Relaxed point defects in Zn5I2O12 (Pn-3)

Each is one defect in a periodic cell, named by the atoms that it adds and removes. Nearby atoms may have rearranged, and its site needn't be the most stable one. Unless it was free, the lattice is the bulk crystal's, which may come from another functional.

I in place of one Zn atom (I9O48Zn19, charge +3), loosely relaxed in r2SCAN:
76
Lattice="7.5147 7.5147 0 7.5147 0 -7.5147 0 7.5147 -7.5147" pbc="T T T"
I 7.515 7.516 -15.026
O 8.052 7.141 -13.079
O 10.871 11.73 -13.058
Zn 12.873 13.11 -13.126
O 5.758 7.037 -11.768
O 7.023 9.302 -11.685
O 11.73 9.49 -11.682
O 13.05 11.712 -11.69
Zn 3.762 7.51 -11.267
Zn 11.27 7.514 -11.272
Zn 7.515 11.272 -11.27
I 11.277 11.275 -11.268
Zn 15.026 11.27 -11.271
I 7.462 7.538 -11.222
O 8.032 5.748 -10.95
O 9.233 7.982 -10.762
O 9.49 10.851 -10.836
O 10.838 13.046 -10.838
Zn 13.115 9.419 -9.656
O 6.94 7.891 -9.478
O 11.688 10.828 -9.491
Zn 9.396 5.627 -9.441
Zn 5.595 9.396 -9.41
Zn 9.44 9.443 -9.399
Zn 9.419 12.893 -9.429
O 7.03 3.269 -9.265
O 4.08 8.04 -9.275
O 11.704 7.994 -9.304
O 7.032 10.783 -9.237
O 7.91 5.551 -8.077
O 9.3 3.325 -7.999
O 3.266 5.762 -7.993
O 10.775 5.795 -7.99
O 9.273 10.948 -8.039
O 7.898 13.088 -8.05
O 1.946 8.049 -7.894
O 9.489 8.089 -7.897
I 7.542 3.806 -7.561
Zn 3.757 3.758 -7.514
I 3.803 7.467 -7.487
Zn 7.522 7.516 -7.51
I 11.232 7.562 -7.54
I 7.486 11.229 -7.468
O 5.547 6.95 -7.121
O 13.088 6.978 -7.131
O 7.135 1.946 -6.972
O 5.755 4.087 -6.994
O 4.252 9.235 -7.035
O 11.776 9.269 -7.044
O 7.119 9.481 -6.955
O 5.728 11.706 -7.034
O 7.996 4.252 -5.792
O 10.954 6.992 -5.751
O 7.994 11.76 -5.761
O 3.326 7.027 -5.725
Zn 5.612 2.146 -5.596
Zn 5.598 5.587 -5.627
Zn 9.44 5.633 -5.618
Zn 5.637 9.39 -5.588
O 3.328 4.194 -5.541
O 8.093 7.134 -5.542
Zn 1.909 5.611 -5.366
O 5.796 7.045 -4.262
O 4.178 1.976 -4.199
O 5.536 4.163 -4.208
O 7.002 9.278 -4.082
I 3.746 3.747 -3.766
I 7.566 7.488 -3.799
O 1.975 3.317 -3.333
O 3.301 5.534 -3.349
O 7.998 5.724 -3.332
O 9.274 7.983 -3.254
O 4.161 3.296 -1.978
Zn 2.153 1.913 -1.903
O 6.98 7.895 -1.947
Zn 3.758 3.755 -0.004

I in place of one Zn atom (I9O48Zn19, charge +4, atomic moments summing to 0.9 μB), loosely relaxed in r2SCAN:
76
Lattice="7.5147 7.5147 0 7.5147 0 -7.5147 0 7.5147 -7.5147" pbc="T T T"
I 7.515 7.515 -15.027
O 8.018 7.122 -13.157
O 10.881 11.725 -13.061
Zn 12.884 13.119 -13.109
O 5.758 7.04 -11.755
O 7.02 9.312 -11.712
O 11.717 9.484 -11.679
O 13.056 11.691 -11.692
Zn 3.76 7.512 -11.268
Zn 7.514 11.271 -11.27
I 11.278 11.273 -11.268
I 7.457 7.564 -11.214
O 8.048 5.775 -10.989
O 10.837 13.048 -10.851
O 9.227 8.018 -10.809
O 9.486 10.859 -10.839
Zn 13.123 9.43 -9.656
Zn 9.408 5.611 -9.456
O 6.936 7.923 -9.478
O 11.669 10.82 -9.484
Zn 5.576 9.409 -9.412
Zn 9.471 9.453 -9.406
Zn 9.428 12.886 -9.421
O 7.033 3.279 -9.268
O 4.041 8.047 -9.255
O 11.722 8 -9.311
O 6.999 10.826 -9.224
O 7.93 5.552 -8.088
O 9.25 10.991 -8.056
O 9.31 3.308 -8.009
O 3.271 5.76 -7.986
O 10.809 5.802 -8.012
O 7.914 13.164 -8.013
O 1.87 8.018 -7.909
O 9.487 8.097 -7.922
I 7.566 3.814 -7.572
I 11.222 7.569 -7.56
Zn 3.757 3.758 -7.513
I 3.809 7.46 -7.467
Zn 7.519 7.514 -7.512
I 7.464 11.215 -7.456
O 5.545 6.937 -7.103
O 13.161 7.01 -7.119
O 7.118 1.867 -7.011
O 5.779 4.041 -6.974
O 4.22 9.228 -7.016
O 11.764 9.269 -7.046
O 5.72 11.722 -7.02
O 7.099 9.477 -6.941
O 8.029 4.205 -5.803
O 10.991 6.982 -5.772
O 7.995 11.748 -5.759
O 3.307 7.026 -5.718
Zn 5.601 2.144 -5.606
Zn 5.565 5.576 -5.622
Zn 9.456 5.618 -5.616
Zn 5.622 9.414 -5.573
O 3.354 4.206 -5.544
O 8.095 7.102 -5.547
Zn 1.904 5.599 -5.371
O 4.185 1.977 -4.182
O 5.541 4.164 -4.196
O 5.803 7.009 -4.216
O 6.982 9.252 -4.04
I 3.749 3.751 -3.762
Zn 3.757 7.513 -3.757
I 7.573 7.465 -3.813
Zn 7.513 11.27 -3.756
O 3.314 5.542 -3.351
O 1.971 3.34 -3.332
O 8.005 5.716 -3.311
O 9.272 7.985 -3.271
O 4.151 3.302 -1.97
Zn 2.146 1.909 -1.919
O 7.012 7.908 -1.87
Zn 3.759 3.757 -0.001

One interstitial I atom (I17O96Zn40, charge +5), loosely relaxed in r2SCAN:
153
Lattice="7.5147 -7.5147 -7.5147 7.5147 7.5147 -7.5147 7.5147 -7.5147 7.5147" pbc="T T T"
O 13.001 -3.239 -11.655
O 13.248 -0.4 -11.713
O 11.845 2.028 -11.655
I 15.001 -0.143 -11.253
O 16.996 -4.166 -10.763
O 15.495 -1.814 -10.767
O 11.624 -4.284 -9.502
O 14.472 -4.13 -9.273
Zn 16.912 -2.19 -9.313
O 11.728 0.451 -9.29
Zn 13.028 1.894 -9.317
Zn 13.142 -5.633 -9.245
O 16.748 -4.193 -8.008
O 15.444 -1.975 -7.971
O 10.868 -1.775 -8.047
O 9.499 0.365 -7.961
O 9.247 3.258 -7.982
O 9.489 -7.049 -7.949
O 9.287 -4.238 -7.927
O 7.956 -1.989 -7.895
O 8.008 5.528 -7.881
Zn 11.348 -3.661 -7.582
Zn 18.745 -3.81 -7.535
I 14.98 -3.74 -7.507
I 11.3 -0.034 -7.508
Zn 11.18 3.72 -7.485
I 7.503 3.759 -7.486
Zn 15.055 -7.513 -7.43
Zn 7.52 0.009 -7.426
O 19.276 -5.754 -7.085
O 11.708 -5.743 -7.065
O 14.531 -5.523 -7.088
O 13.075 -0.437 -7.096
O 11.72 1.759 -7.08
O 13.234 -3.265 -7.016
O 7.302 -5.523 -6.897
Zn 9.376 5.632 -5.776
O 18.434 -7.995 -5.749
O 10.778 -7.925 -5.733
O 15.439 -3.269 -5.73
Zn 13.444 -1.806 -5.655
O 10.844 -0.501 -5.744
O 8.016 4.146 -5.726
Zn 13.053 -9.409 -5.616
Zn 20.351 -9.39 -5.637
Zn 13.16 -5.788 -5.636
O 8.111 -3.502 -5.644
O 18.256 -3.427 -5.553
O 15.539 -7.968 -5.49
O 7.981 -7.913 -5.521
O 10.673 -3.528 -5.524
O 7.888 -0.582 -5.481
O 15.446 -0.5 -5.487
Zn 16.978 -9.347 -5.411
Zn 9.438 -1.836 -5.31
I 8.9 -5.188 -5.155
O 13.254 -7.896 -4.268
O 14.631 -5.732 -4.255
O 7.232 -5.639 -4.34
O 7.025 1.783 -4.31
O 11.677 -5.539 -4.245
O 13.071 -3.254 -4.213
O 5.424 -3.187 -4.226
O 13.236 -0.475 -4.175
O 11.745 2.033 -4.189
O 13.03 -10.743 -4.124
O 5.755 -0.539 -3.972
Zn 18.771 -7.429 -3.766
I 11.396 -3.763 -3.754
I 18.689 -3.752 -3.767
Zn 11.288 0.038 -3.803
Zn 7.475 3.722 -3.772
I 11.257 -11.226 -3.729
Zn 11.34 -7.602 -3.673
I 15.014 -7.495 -3.746
Zn 15.052 -3.788 -3.72
I 14.999 0 -3.716
I 7.516 0.092 -3.745
O 9.261 -6.914 -3.519
O 9.392 -4.354 -3.498
O 18.231 -9.492 -3.386
O 10.675 -2.068 -3.407
O 9.304 0.529 -3.425
O 16.814 -7.125 -3.26
O 16.995 -4.326 -3.283
O 10.784 -9.482 -3.242
O 15.398 -9.263 -3.221
O 15.4 -1.767 -3.218
O 7.988 -1.674 -3.189
Zn 6.426 -2.674 -2.66
Zn 13.068 1.857 -2.187
O 7.133 -6.949 -2.053
O 11.729 -11.701 -1.967
O 14.63 -6.979 -1.966
O 11.615 -4.23 -1.994
O 4.277 -3.98 -2.002
O 14.517 0.481 -1.969
O 7.172 0.599 -1.967
Zn 16.907 -9.106 -1.885
Zn 9.33 1.841 -1.873
Zn 2.023 1.878 -1.894
O 14.512 -11.749 -1.796
O 11.759 -7.116 -1.78
Zn 9.198 -5.694 -1.825
Zn 16.742 -5.713 -1.828
Zn 9.363 -1.816 -1.763
O 4.224 0.422 -1.766
O 11.679 0.44 -1.816
O 6.93 -4.242 -1.663
O 14.467 -4.131 -1.732
Zn 13.137 -5.646 -1.577
O 9.242 -4.135 -0.58
O 9.498 -7.09 -0.466
O 7.71 -2.015 -0.541
O 3.293 -1.778 -0.451
O 10.833 -1.779 -0.498
O 10.826 -9.339 -0.422
O 9.504 0.426 -0.44
I 15.027 -11.257 -0.134
Zn 14.93 -0.067 -0.085
I 11.265 -7.564 -0.027
Zn 7.553 -7.537 0.035
Zn 11.19 -3.759 0.011
I 3.747 -0.007 0.006
I 11.299 -0.003 -0.037
I 7.504 -3.781 0.093
O 13.044 -8.025 0.416
O 11.748 -5.762 0.35
O 14.55 -5.55 0.414
O 13.042 -0.534 0.379
O 7.19 -5.564 0.54
O 5.515 -0.481 0.457
O 13.333 -10.937 0.603
O 5.722 -3.448 0.618
O 13.23 -3.39 0.564
Zn 13.097 -12.823 1.825
O 10.85 -7.98 1.769
Zn 13.094 -5.408 1.811
O 8.057 -3.272 1.785
Zn 13.074 -9.276 1.905
Zn 5.624 -5.539 1.854
Zn 9.413 -9.395 1.954
O 3.322 -3.255 2.008
O 10.852 -3.289 1.962
O 11.706 -5.508 3.24
O 6.994 -5.737 3.352
Zn 11.25 -7.443 3.734
Zn 7.53 -3.734 3.734
I 11.234 -3.765 3.759
O 10.654 -9.492 4.096
O 9.471 -4.265 4.149
O 9.262 -7.082 4.239
Zn 9.366 -9.299 5.645
